Relaxed structures from a DFT study of these cases:
- MoO2Cl2 adsorbed on a full inhibitor layer of butylphosphonic acid (bound by BuPO3H2 + H* → PC4H10O3* + H2; 5.1 per nm²) on Si(100)-(2×1), with one H on each dimer atom
- the reaction [C4H9O3P]H* + MoO2Cl2 → [C4H9O3P]MoO2Cl* + HCl at a full inhibitor layer of butylphosphonic acid (bound by BuPO3H2 + H* → PC4H10O3* + H2; 5.1 per nm²) on Si(100)-(2×1), with one H on each dimer atom
- the reaction Si-H* + MoO2Cl2 → Si-Cl* + MoHO2Cl at a full inhibitor layer of butylphosphonic acid (bound by BuPO3H2 + H* → PC4H10O3* + H2; 5.1 per nm²) on Si(100)-(2×1), with one H on each dimer atom
- the reaction Si-H* + MoO2Cl2 → Si-MoO2Cl* + HCl at a full inhibitor layer of butylphosphonic acid (bound by BuPO3H2 + H* → PC4H10O3* + H2; 5.1 per nm²) on Si(100)-(2×1), with one H on each dimer atom
- MoO2Cl2 adsorbed on a full inhibitor layer of butylphosphonic acid (bound by BuPO3H2 + H* → PC4H10O3* + H2; 5.1 per nm²), less one molecule per cell, on Si(100)-(2×1), with one H on each dimer atom
- the reaction Si-H* + MoO2Cl2 → Si-Cl* + MoHO2Cl at a full inhibitor layer of butylphosphonic acid (bound by BuPO3H2 + H* → PC4H10O3* + H2; 5.1 per nm²), less one molecule per cell, on Si(100)-(2×1), with one H on each dimer atom
- the reaction Si-H* + MoO2Cl2 → Si-MoO2Cl* + HCl at a full inhibitor layer of butylphosphonic acid (bound by BuPO3H2 + H* → PC4H10O3* + H2; 5.1 per nm²), less one molecule per cell, on Si(100)-(2×1), with one H on each dimer atom

They can include metastable forms and reference structures, such as a clean host or a free molecule. Learned potentials proposed many of the starting structures, and made any amorphous part.

A slab (C20Cl2H69MoO17P5Si56), relaxed in r2SCAN+rVV10 with the first 32 atoms held:
170
Lattice="10.8715 0 0 0 10.8715 0 0 0 32.5" pbc="T T F"
H 0.806 0.806 6.005
H 6.239 0.804 6
H 1.912 1.912 6.005
H 7.35 1.914 6
H 3.524 3.524 6.005
H 8.957 3.522 6
H 4.63 4.63 6.005
H 10.068 4.632 6
H 0.804 6.239 6
H 6.242 6.242 6.005
H 7.348 7.348 6.005
H 1.914 7.35 6
H 3.522 8.957 6
H 8.959 8.959 6.005
H 4.632 10.068 6
H 10.066 10.066 6.005
Si 0 0 6.928
Si 5.436 0 6.928
Si 2.718 2.718 6.928
Si 8.154 2.718 6.928
Si 0 5.436 6.928
Si 5.436 5.436 6.928
Si 2.718 8.154 6.928
Si 8.154 8.154 6.928
Si 4.077 1.359 8.287
Si 9.513 1.359 8.287
Si 1.359 4.077 8.287
Si 6.795 4.077 8.287
Si 4.077 6.795 8.287
Si 9.513 6.795 8.287
Si 1.359 9.513 8.287
Si 6.795 9.513 8.287
Si 8.134 0.017 9.649
Si 5.454 2.702 9.644
Si 10.846 2.74 9.645
Si 8.169 5.417 9.641
Si 2.699 5.457 9.647
Si 0.025 8.125 9.636
Si 5.414 8.181 9.649
Si 2.744 10.85 9.637
Si 1.366 1.357 10.911
Si 4.08 4.083 10.934
Si 6.795 6.798 10.929
Si 9.519 9.494 10.92
Si 6.787 1.361 11.074
Si 9.493 4.073 11.075
Si 1.359 6.797 11.076
Si 4.085 9.532 11.084
Si 2.724 2.705 12.24
Si 0.017 10.854 12.221
Si 5.443 5.445 12.262
Si 8.16 8.145 12.257
Si 5.435 0.027 12.499
Si 8.135 2.711 12.479
Si 10.859 5.43 12.456
Si 2.718 8.175 12.463
Si 9.582 1.265 13.674
Si 1.398 3.993 13.684
Si 4.135 6.767 13.722
Si 9.458 6.842 13.743
Si 6.884 9.478 13.728
Si 1.309 9.591 13.735
Si 4.016 1.459 13.769
Si 6.7 4.121 13.755
Si 0.457 2.211 14.905
Si 3.179 4.961 14.867
Si 7.62 5.939 14.915
Si 5.963 7.682 14.901
Si 10.417 8.621 14.947
Si 8.737 10.323 14.918
Si 2.205 0.542 14.95
Si 4.881 3.276 14.998
H 10.806 2.553 16.246
H 5.167 3.048 16.434
O 2.657 5.486 16.373
H 10.776 8.292 16.358
O 2.709 0.149 16.497
O 6.029 0.597 16.518
O 7.905 2.307 16.512
O 7.9 5.615 16.526
O 5.73 8.157 16.499
O 8.456 10.719 16.53
P 7.378 0.908 17.028
O 0.317 5.146 16.969
H 8.47 2.842 17.129
O 3.365 8.003 17.325
H 10.447 4.616 17.411
P 1.767 4.793 17.446
O 2.037 3.328 17.541
P 4.816 7.621 17.664
O 4.98 6.141 17.831
H 2.843 8.739 17.87
P 2.349 0.217 18.021
H 1.314 2.068 17.967
P 8.192 5.243 18.01
O 9.159 4.089 18.089
O 1.083 1.105 18.207
H 9.884 6.853 18.275
H 8.297 7.585 18.262
H 3.795 2.045 18.355
H 6.037 5.429 18.367
H 4.632 0.524 18.551
O 2.107 9.714 18.563
O 6.871 4.879 18.715
C 8.875 6.757 18.69
C 7.568 0.914 18.811
C 3.715 1.056 18.813
H 9.531 1.811 18.884
H 1.751 6.645 18.936
H 5.345 9.588 18.86
H 9.549 0.069 18.955
C 2.065 5.599 19.012
C 5.364 8.524 19.109
H 7.051 0.029 19.196
H 7.01 1.791 19.162
H 3.147 5.593 19.162
C 9.01 0.951 19.309
H 6.413 8.253 19.276
H 0.274 4.83 19.968
H 1.696 3.833 20.183
C 1.354 4.873 20.155
C 8.903 6.856 20.214
H 3.512 8.606 20.203
H 9.126 8.991 20.212
C 3.496 1.164 20.322
H 10.64 8.124 20.256
C 4.527 8.224 20.351
H 2.565 1.709 20.514
H 4.447 7.141 20.486
H 4.835 2.836 20.575
H 9.4 5.978 20.642
H 7.878 6.846 20.604
C 9.622 8.124 20.665
H 3.352 0.166 20.751
C 9.086 1.035 20.829
H 5.559 1.278 20.921
H 0.158 1.972 20.926
H 0.215 0.215 20.982
C 4.642 1.864 21.043
H 8.543 1.927 21.162
H 8.566 0.176 21.273
C 10.524 1.088 21.324
C 1.617 5.525 21.507
H 1.321 6.581 21.467
H 5.307 9.902 21.456
C 5.13 8.831 21.612
H 2.696 5.519 21.699
O 5.528 5.32 21.82
H 6.114 8.383 21.794
C 9.662 8.283 22.177
H 10.579 1.129 22.415
C 4.343 2.044 22.524
H 10.672 4.836 22.473
H 10.226 9.171 22.468
C 0.881 4.821 22.639
H 8.655 8.374 22.59
H 3.509 2.733 22.679
H 1.181 3.772 22.71
H 10.131 7.417 22.652
H 3.287 9.162 22.704
C 4.235 8.631 22.826
H 4.076 1.092 22.991
H 3.989 7.573 22.959
H 5.209 2.429 23.068
Mo 6.231 5.254 23.342
Cl 7.865 3.707 23.375
H 1.077 5.292 23.605
O 6.931 6.752 23.619
H 4.708 8.983 23.744
Cl 4.643 4.918 24.903

A slab (C20Cl2H69MoO17P5Si56), relaxed in r2SCAN+rVV10 with the first 32 atoms held:
170
Lattice="10.8715 0 0 0 10.8715 0 0 0 32.5" pbc="T T F"
H 0.806 0.806 6.005
H 6.239 0.804 6
H 1.912 1.912 6.005
H 7.35 1.914 6
H 3.524 3.524 6.005
H 8.957 3.522 6
H 4.63 4.63 6.005
H 10.068 4.632 6
H 0.804 6.239 6
H 6.242 6.242 6.005
H 7.348 7.348 6.005
H 1.914 7.35 6
H 3.522 8.957 6
H 8.959 8.959 6.005
H 4.632 10.068 6
H 10.066 10.066 6.005
Si 0 0 6.928
Si 5.436 0 6.928
Si 2.718 2.718 6.928
Si 8.154 2.718 6.928
Si 0 5.436 6.928
Si 5.436 5.436 6.928
Si 2.718 8.154 6.928
Si 8.154 8.154 6.928
Si 4.077 1.359 8.287
Si 9.513 1.359 8.287
Si 1.359 4.077 8.287
Si 6.795 4.077 8.287
Si 4.077 6.795 8.287
Si 9.513 6.795 8.287
Si 1.359 9.513 8.287
Si 6.795 9.513 8.287
Si 8.132 0.017 9.649
Si 5.453 2.702 9.645
Si 10.846 2.743 9.643
Si 8.169 5.419 9.643
Si 2.699 5.455 9.648
Si 0.024 8.124 9.636
Si 5.415 8.179 9.649
Si 2.745 10.849 9.636
Si 1.367 1.358 10.905
Si 4.078 4.08 10.939
Si 6.795 6.799 10.933
Si 9.514 9.491 10.918
Si 6.786 1.362 11.075
Si 9.496 4.077 11.074
Si 1.357 6.795 11.077
Si 4.087 9.529 11.082
Si 2.721 2.699 12.244
Si 0.013 10.857 12.207
Si 5.442 5.444 12.264
Si 8.158 8.146 12.268
Si 5.435 0.023 12.499
Si 8.137 2.715 12.473
Si 10.86 5.43 12.464
Si 2.718 8.171 12.46
Si 9.585 1.268 13.662
Si 1.398 3.989 13.69
Si 4.132 6.764 13.727
Si 6.883 9.483 13.739
Si 1.308 9.596 13.716
Si 4.017 1.451 13.77
Si 6.71 4.126 13.754
Si 9.459 6.845 13.755
Si 0.455 2.204 14.907
Si 3.199 4.937 14.86
Si 7.616 5.945 14.927
Si 5.955 7.687 14.907
Si 10.422 8.636 14.941
Si 8.739 10.338 14.919
Si 2.204 0.531 14.95
Si 4.898 3.262 14.985
H 10.777 2.537 16.24
H 10.811 8.32 16.346
O 6.035 0.617 16.421
H 5.156 3.057 16.43
O 2.727 5.39 16.403
O 2.701 0.1 16.493
O 7.861 5.608 16.54
O 5.703 8.157 16.507
O 8.465 10.763 16.528
O 7.877 2.351 16.562
P 7.353 0.926 17.006
O 0.394 5.097 17.005
H 8.458 2.865 17.177
H 10.493 4.604 17.447
O 3.363 7.885 17.39
O 2.047 3.193 17.474
P 1.83 4.671 17.45
P 4.833 7.551 17.673
O 5.05 6.071 17.786
H 1.265 1.957 17.943
H 2.831 8.65 17.898
P 2.316 0.126 18.011
P 8.277 5.346 18.02
H 10.037 6.903 18
O 9.2 4.156 18.098
H 8.483 7.698 18.118
O 1.036 0.998 18.195
H 6.12 5.529 18.404
H 3.707 1.966 18.489
C 9.078 6.872 18.525
O 2.077 9.613 18.533
H 4.588 0.455 18.594
C 7.449 0.859 18.794
H 9.551 0.372 18.923
C 3.652 0.943 18.872
O 7.003 5.116 18.853
C 2.188 5.396 19.042
H 1.92 6.455 19
H 5.247 9.48 18.986
C 5.406 8.41 19.137
H 7.045 10.757 19.09
H 6.754 1.623 19.161
H 9.198 2.071 19.157
H 3.273 5.344 19.168
H 6.489 8.25 19.194
C 8.842 1.063 19.386
H 0.28 8.104 19.873
H 9.757 9.142 19.867
H 0.385 4.684 20.019
C 9.284 7.047 20.028
H 1.769 3.629 20.209
C 1.469 4.683 20.187
C 10.173 8.246 20.342
C 3.379 0.923 20.377
C 4.726 7.929 20.418
H 3.652 8.146 20.364
H 9.734 6.144 20.453
H 4.825 6.841 20.501
H 8.31 7.16 20.521
H 2.372 1.315 20.561
H 3.364 10.759 20.737
H 4.403 2.764 20.805
C 8.847 0.873 20.897
H 0.111 0.576 21.047
H 5.377 1.333 21.082
H 8.561 10.714 21.141
C 4.366 1.742 21.197
H 8.078 1.513 21.342
H 10.467 2.243 21.298
O 8.431 4.156 21.338
C 10.207 1.2 21.497
C 1.787 5.335 21.528
H 1.602 6.413 21.453
H 5.266 9.673 21.561
H 2.859 5.226 21.732
H 6.385 8.334 21.723
C 5.318 8.582 21.661
C 10.336 8.476 21.837
O 5.844 4.649 21.959
H 0.174 9.278 22.043
H 10.695 7.572 22.337
H 9.384 8.747 22.302
H 10.776 4.897 22.5
H 10.226 1.044 22.579
Mo 7.382 4.466 22.607
C 3.975 1.761 22.669
C 0.974 4.754 22.676
H 2.964 2.157 22.792
H 1.145 3.68 22.778
C 4.608 8.142 22.933
H 3.55 8.42 22.903
H 4.658 7.056 23.049
H 3.986 0.752 23.09
H 4.648 2.379 23.264
H 1.225 5.227 23.628
Cl 7.982 6.363 23.656
H 5.05 8.597 23.821
Cl 7.425 2.724 24.032

A slab (C20Cl2H69MoO17P5Si56), relaxed in r2SCAN+rVV10 with the first 32 atoms held:
170
Lattice="10.8715 0 0 0 10.8715 0 0 0 32.5" pbc="T T F"
H 0.806 0.806 6.005
H 6.239 0.804 6
H 1.912 1.912 6.005
H 7.35 1.914 6
H 3.524 3.524 6.005
H 8.957 3.522 6
H 4.63 4.63 6.005
H 10.068 4.632 6
H 0.804 6.239 6
H 6.242 6.242 6.005
H 7.348 7.348 6.005
H 1.914 7.35 6
H 3.522 8.957 6
H 8.959 8.959 6.005
H 4.632 10.068 6
H 10.066 10.066 6.005
Si 0 0 6.928
Si 5.436 0 6.928
Si 2.718 2.718 6.928
Si 8.154 2.718 6.928
Si 0 5.436 6.928
Si 5.436 5.436 6.928
Si 2.718 8.154 6.928
Si 8.154 8.154 6.928
Si 4.077 1.359 8.287
Si 9.513 1.359 8.287
Si 1.359 4.077 8.287
Si 6.795 4.077 8.287
Si 4.077 6.795 8.287
Si 9.513 6.795 8.287
Si 1.359 9.513 8.287
Si 6.795 9.513 8.287
Si 8.128 0.02 9.65
Si 5.451 2.706 9.647
Si 10.844 2.745 9.641
Si 8.169 5.42 9.642
Si 0.023 8.123 9.636
Si 5.419 8.176 9.648
Si 2.748 10.847 9.632
Si 2.702 5.453 9.652
Si 1.37 1.36 10.893
Si 6.796 6.794 10.937
Si 9.501 9.481 10.914
Si 4.089 4.088 10.952
Si 6.783 1.369 11.078
Si 9.494 4.08 11.075
Si 1.355 6.791 11.076
Si 4.092 9.53 11.076
Si 2.72 2.701 12.237
Si 0.009 10.854 12.176
Si 5.46 5.448 12.293
Si 8.149 8.139 12.279
Si 2.728 8.164 12.447
Si 5.435 0.023 12.496
Si 8.129 2.73 12.479
Si 10.853 5.432 12.469
Si 9.586 1.271 13.626
Si 1.399 3.993 13.684
Si 4.142 6.779 13.74
Si 6.879 9.487 13.747
Si 1.299 9.584 13.674
Si 4.017 1.451 13.76
Si 6.722 4.134 13.807
Si 9.452 6.84 13.774
Si 3.204 4.943 14.849
Si 2.174 0.527 14.882
Si 0.445 2.201 14.878
Si 5.952 7.71 14.948
Si 10.428 8.64 14.924
Si 8.753 10.345 14.885
Si 4.889 3.252 14.996
Si 7.615 5.972 14.996
H 10.778 2.476 16.228
O 6.062 0.584 16.303
H 10.821 8.341 16.331
O 2.603 0.051 16.435
H 5.121 3.033 16.443
O 2.728 5.41 16.387
O 8.5 10.783 16.487
O 7.827 2.352 16.619
O 7.811 5.76 16.65
O 5.716 8.172 16.561
O 0.388 4.999 16.837
P 7.343 0.892 16.973
H 8.427 2.858 17.226
H 10.478 4.544 17.306
O 2.106 3.179 17.41
P 1.809 4.649 17.388
O 3.372 7.958 17.497
O 4.985 6.053 17.716
P 4.802 7.607 17.712
P 2.247 0.112 17.944
H 1.372 2.035 17.938
O 9.211 4.166 18.012
P 8.383 5.424 18.07
H 10.289 6.826 18.099
H 8.804 7.753 18.147
H 2.447 8.85 18.066
H 4.552 0.17 18.183
O 1.073 1.075 18.21
H 5.79 5.714 18.192
O 1.789 9.593 18.416
H 3.823 1.712 18.525
C 9.309 6.88 18.579
C 3.738 0.644 18.743
C 7.387 0.683 18.746
H 9.48 0.176 18.911
H 7.003 10.547 18.932
O 7.157 5.291 19
C 2.035 5.377 18.994
H 1.698 6.416 18.957
H 6.659 1.383 19.17
H 3.112 5.391 19.168
H 5.428 9.321 19.211
H 9.133 1.86 19.253
H 6.517 7.939 19.33
C 5.464 8.23 19.253
C 8.76 0.841 19.397
Cl 5.028 3.591 19.708
H 0.248 4.586 19.949
H 1.635 3.526 20.02
H 10.167 9.057 20.033
C 1.334 4.575 20.092
C 9.434 7.031 20.099
H 0.551 7.854 20.13
C 3.799 0.35 20.243
H 3.611 7.967 20.338
H 3.596 10.159 20.402
H 4.721 6.624 20.494
H 8.452 7.263 20.521
C 4.672 7.717 20.461
C 10.428 8.107 20.512
H 4.825 0.529 20.584
H 9.728 6.079 20.553
H 1.831 1.101 20.71
O 8.511 3.749 20.783
C 8.694 0.539 20.89
Mo 6.926 4.316 20.912
H 8.396 10.363 21.032
C 2.845 1.155 21.117
H 3.137 2.208 21.093
H 10.811 0.189 21.167
H 7.907 1.143 21.35
H 10.305 1.856 21.453
C 1.689 5.101 21.478
H 1.501 6.179 21.516
C 10.017 0.811 21.586
H 2.767 4.975 21.634
O 6.941 5.799 21.71
C 5.183 8.28 21.782
H 5.093 9.37 21.778
H 6.248 8.054 21.878
C 10.476 8.269 22.025
H 0.377 8.976 22.329
H 10.709 4.519 22.447
H 9.521 8.634 22.411
H 10.68 7.314 22.514
C 2.851 0.648 22.553
Cl 6.188 2.973 22.636
H 1.123 3.324 22.577
C 0.915 4.397 22.582
H 2.547 10.47 22.598
H 9.96 0.608 22.657
H 3.354 7.892 22.883
H 3.85 0.725 22.99
H 4.569 6.618 23.025
C 4.428 7.7 22.968
H 2.167 1.219 23.183
H 1.181 4.783 23.567
H 4.77 8.132 23.909

A slab (C20H69O15P5Si56), relaxed in r2SCAN+rVV10 with the first 32 atoms held:
165
Lattice="10.8715 0 0 0 10.8715 0 0 0 32.5" pbc="T T F"
H 0.806 0.806 6.005
H 6.239 0.804 6
H 1.912 1.912 6.005
H 7.35 1.914 6
H 3.524 3.524 6.005
H 8.957 3.522 6
H 4.63 4.63 6.005
H 10.068 4.632 6
H 0.804 6.239 6
H 6.242 6.242 6.005
H 7.348 7.348 6.005
H 1.914 7.35 6
H 3.522 8.957 6
H 8.959 8.959 6.005
H 4.632 10.068 6
H 10.066 10.066 6.005
Si 0 0 6.928
Si 5.436 0 6.928
Si 2.718 2.718 6.928
Si 8.154 2.718 6.928
Si 0 5.436 6.928
Si 5.436 5.436 6.928
Si 2.718 8.154 6.928
Si 8.154 8.154 6.928
Si 4.077 1.359 8.287
Si 9.513 1.359 8.287
Si 1.359 4.077 8.287
Si 6.795 4.077 8.287
Si 4.077 6.795 8.287
Si 9.513 6.795 8.287
Si 1.359 9.513 8.287
Si 6.795 9.513 8.287
Si 8.13 0.021 9.647
Si 5.453 2.703 9.646
Si 10.846 2.741 9.644
Si 8.168 5.418 9.642
Si 2.703 5.453 9.648
Si 0.024 8.124 9.635
Si 5.415 8.18 9.649
Si 2.747 10.849 9.635
Si 1.37 1.358 10.905
Si 4.084 4.082 10.946
Si 6.792 6.797 10.932
Si 9.511 9.494 10.912
Si 6.785 1.364 11.078
Si 9.491 4.073 11.074
Si 1.36 6.792 11.072
Si 4.09 9.534 11.083
Si 2.724 2.7 12.246
Si 0.014 10.854 12.201
Si 5.451 5.444 12.278
Si 8.152 8.151 12.256
Si 5.438 0.027 12.505
Si 8.13 2.717 12.483
Si 10.858 5.428 12.453
Si 2.724 8.168 12.452
Si 9.584 1.264 13.655
Si 1.395 3.991 13.685
Si 4.136 6.771 13.729
Si 9.453 6.843 13.728
Si 6.882 9.478 13.742
Si 1.304 9.58 13.705
Si 4.02 1.458 13.78
Si 6.71 4.128 13.785
Si 2.185 0.529 14.914
Si 0.454 2.2 14.895
Si 3.173 4.965 14.866
Si 7.635 5.956 14.941
Si 5.958 7.686 14.922
Si 10.423 8.613 14.932
Si 8.754 10.322 14.901
Si 4.877 3.28 15.008
O 6.099 0.648 16.341
H 10.838 2.48 16.265
H 10.792 8.282 16.341
H 5.149 3.067 16.449
O 2.627 5.483 16.369
O 2.607 0.084 16.482
O 7.965 2.357 16.467
O 7.984 5.714 16.542
O 5.709 8.151 16.526
O 8.503 10.758 16.51
P 7.411 0.96 16.943
O 0.304 5.024 16.927
H 8.474 2.921 17.121
H 10.403 4.542 17.402
P 1.754 4.75 17.428
O 2.117 3.3 17.533
O 3.383 8.008 17.514
O 4.949 6.058 17.723
P 4.811 7.587 17.692
P 2.394 0.205 18.014
P 8.212 5.296 18.042
H 4.711 0.278 18.104
H 1.478 2.124 18.052
O 9.139 4.09 18.064
H 2.665 8.906 18.129
H 5.846 5.602 18.18
H 4.028 1.86 18.336
H 8.521 7.622 18.287
O 1.227 1.155 18.353
H 10.047 6.779 18.357
O 2.053 9.702 18.59
C 3.938 0.818 18.66
C 7.497 0.949 18.734
O 6.888 5.053 18.726
C 9.02 6.752 18.732
H 9.463 1.834 18.907
H 1.662 6.606 18.907
H 9.459 0.088 18.993
C 1.985 5.565 18.999
H 6.967 0.054 19.076
H 6.919 1.818 19.07
H 5.453 9.362 19.117
H 3.06 5.574 19.19
H 6.594 8.025 19.2
C 5.529 8.274 19.186
C 8.913 0.981 19.31
H 0.171 4.772 19.886
C 1.241 4.827 20.113
C 4.088 0.68 20.177
H 1.592 3.792 20.155
C 8.983 6.846 20.256
H 10.56 8.31 20.345
H 8.951 8.99 20.345
H 5.152 0.747 20.426
H 3.771 7.997 20.411
H 4.918 6.666 20.482
C 4.841 7.759 20.45
H 3.76 10.555 20.492
H 7.951 6.729 20.605
H 3.673 2.727 20.667
H 9.541 6.015 20.697
C 8.907 1.074 20.831
H 2.269 1.676 20.753
C 9.552 8.17 20.755
C 3.337 1.732 20.983
H 10.852 1.989 21.025
H 0.016 0.231 21.091
H 8.36 1.975 21.133
H 8.354 0.223 21.251
C 10.318 1.113 21.399
H 1.117 6.526 21.428
C 1.452 5.483 21.472
H 2.527 5.52 21.685
C 5.446 8.34 21.723
H 5.394 9.433 21.686
H 6.511 8.088 21.757
C 9.588 8.264 22.274
H 10.523 4.72 22.418
H 10.317 1.159 22.491
C 3.552 1.556 22.479
C 0.731 4.745 22.591
H 9.991 9.222 22.605
H 4.614 1.624 22.733
H 1.071 3.709 22.656
H 10.209 7.472 22.701
H 8.588 8.158 22.701
H 3.195 0.578 22.811
C 4.75 7.83 22.976
H 3.687 8.083 22.961
H 3.024 2.317 23.057
H 4.829 6.742 23.051
H 0.902 5.216 23.561
H 5.184 8.259 23.88

A slab (C20H69O15P5Si56), relaxed in r2SCAN+rVV10 with the first 32 atoms held:
165
Lattice="10.8715 0 0 0 10.8715 0 0 0 32.5" pbc="T T F"
H 0.806 0.806 6.005
H 6.239 0.804 6
H 1.912 1.912 6.005
H 7.35 1.914 6
H 3.524 3.524 6.005
H 8.957 3.522 6
H 4.63 4.63 6.005
H 10.068 4.632 6
H 0.804 6.239 6
H 6.242 6.242 6.005
H 7.348 7.348 6.005
H 1.914 7.35 6
H 3.522 8.957 6
H 8.959 8.959 6.005
H 4.632 10.068 6
H 10.066 10.066 6.005
Si 0 0 6.928
Si 5.436 0 6.928
Si 2.718 2.718 6.928
Si 8.154 2.718 6.928
Si 0 5.436 6.928
Si 5.436 5.436 6.928
Si 2.718 8.154 6.928
Si 8.154 8.154 6.928
Si 4.077 1.359 8.287
Si 9.513 1.359 8.287
Si 1.359 4.077 8.287
Si 6.795 4.077 8.287
Si 4.077 6.795 8.287
Si 9.513 6.795 8.287
Si 1.359 9.513 8.287
Si 6.795 9.513 8.287
Si 8.135 0.016 9.649
Si 5.455 2.7 9.643
Si 10.848 2.739 9.645
Si 8.17 5.417 9.641
Si 2.699 5.457 9.645
Si 0.024 8.125 9.636
Si 5.414 8.181 9.648
Si 2.744 10.851 9.638
Si 1.367 1.356 10.914
Si 4.078 4.08 10.931
Si 6.796 6.799 10.927
Si 9.52 9.495 10.921
Si 6.787 1.358 11.073
Si 9.495 4.072 11.074
Si 1.358 6.796 11.074
Si 4.086 9.534 11.084
Si 2.725 2.705 12.244
Si 0.019 10.852 12.225
Si 5.443 5.442 12.253
Si 8.159 8.147 12.259
Si 5.436 0.027 12.501
Si 8.138 2.705 12.476
Si 10.862 5.428 12.455
Si 2.715 8.176 12.46
Si 9.583 1.261 13.678
Si 1.397 3.992 13.691
Si 6.701 4.117 13.743
Si 4.131 6.762 13.708
Si 9.462 6.842 13.738
Si 6.88 9.475 13.735
Si 1.313 9.59 13.741
Si 4.017 1.458 13.772
Si 0.459 2.206 14.909
Si 3.18 4.966 14.866
Si 7.619 5.937 14.894
Si 5.955 7.67 14.892
Si 10.417 8.617 14.949
Si 8.737 10.318 14.923
Si 2.211 0.538 14.961
Si 4.884 3.28 14.993
H 10.813 2.549 16.252
H 5.178 3.055 16.429
O 2.677 5.512 16.375
H 10.774 8.285 16.361
O 2.71 0.145 16.509
O 6.033 0.595 16.513
O 7.91 2.306 16.47
O 7.878 5.624 16.51
O 5.728 8.105 16.499
O 8.459 10.718 16.535
O 0.306 5.18 16.873
P 7.382 0.916 17.017
H 8.48 2.845 17.078
H 10.436 4.65 17.314
P 1.736 4.849 17.426
O 3.377 8.031 17.381
O 2 3.389 17.576
P 4.831 7.647 17.708
H 2.883 8.783 17.932
P 2.385 0.268 18.041
H 1.303 2.095 17.983
O 9.175 4.096 18.037
P 8.186 5.232 17.985
O 4.975 6.18 17.971
O 1.097 1.127 18.214
H 3.809 2.126 18.23
H 8.253 7.572 18.233
H 9.85 6.87 18.31
H 6.042 5.416 18.398
H 4.662 0.64 18.566
O 2.193 9.779 18.637
O 6.874 4.826 18.685
C 8.828 6.757 18.688
C 7.568 0.972 18.798
C 3.737 1.179 18.771
H 9.558 1.814 18.845
H 5.317 9.685 18.776
H 1.582 6.73 18.87
H 9.522 0.077 19.006
C 1.95 5.705 18.98
H 7.032 1.876 19.111
H 6.511 8.453 19.147
C 5.435 8.639 19.069
H 7.025 0.118 19.215
H 3.026 5.763 19.164
C 9.007 0.993 19.308
H 0.181 4.819 19.877
C 1.242 4.961 20.113
H 1.667 3.955 20.195
C 8.79 6.86 20.21
C 3.51 1.43 20.263
H 4.694 3.223 20.297
H 10.339 8.355 20.276
H 3.676 8.586 20.313
H 8.718 9.006 20.281
H 2.541 1.92 20.401
C 4.742 8.349 20.398
H 7.761 6.728 20.565
H 4.815 7.279 20.622
H 9.37 6.045 20.655
C 9.337 8.2 20.693
H 3.442 0.477 20.8
C 9.069 1.151 20.822
H 5.564 1.791 20.801
H 0.181 2 20.91
C 4.598 2.3 20.881
H 0.158 0.247 21.04
H 8.566 2.083 21.106
H 8.502 0.34 21.299
C 10.502 1.158 21.336
H 5.336 10.216 21.289
H 0.979 6.69 21.367
C 1.381 5.675 21.452
C 5.353 9.149 21.543
H 6.41 8.88 21.646
H 2.446 5.791 21.685
C 9.381 8.305 22.211
C 4.314 2.628 22.339
H 10.542 1.243 22.424
H 3.363 3.157 22.442
H 10.484 4.823 22.38
H 9.778 9.27 22.532
C 0.683 4.925 22.579
H 10.014 7.524 22.638
H 8.385 8.19 22.645
H 1.086 3.915 22.686
H 5.095 3.259 22.768
H 3.575 9.219 22.777
H 4.251 1.717 22.94
C 4.624 8.921 22.859
H 4.645 7.864 23.139
H 0.798 5.435 23.537
H 5.071 9.493 23.674
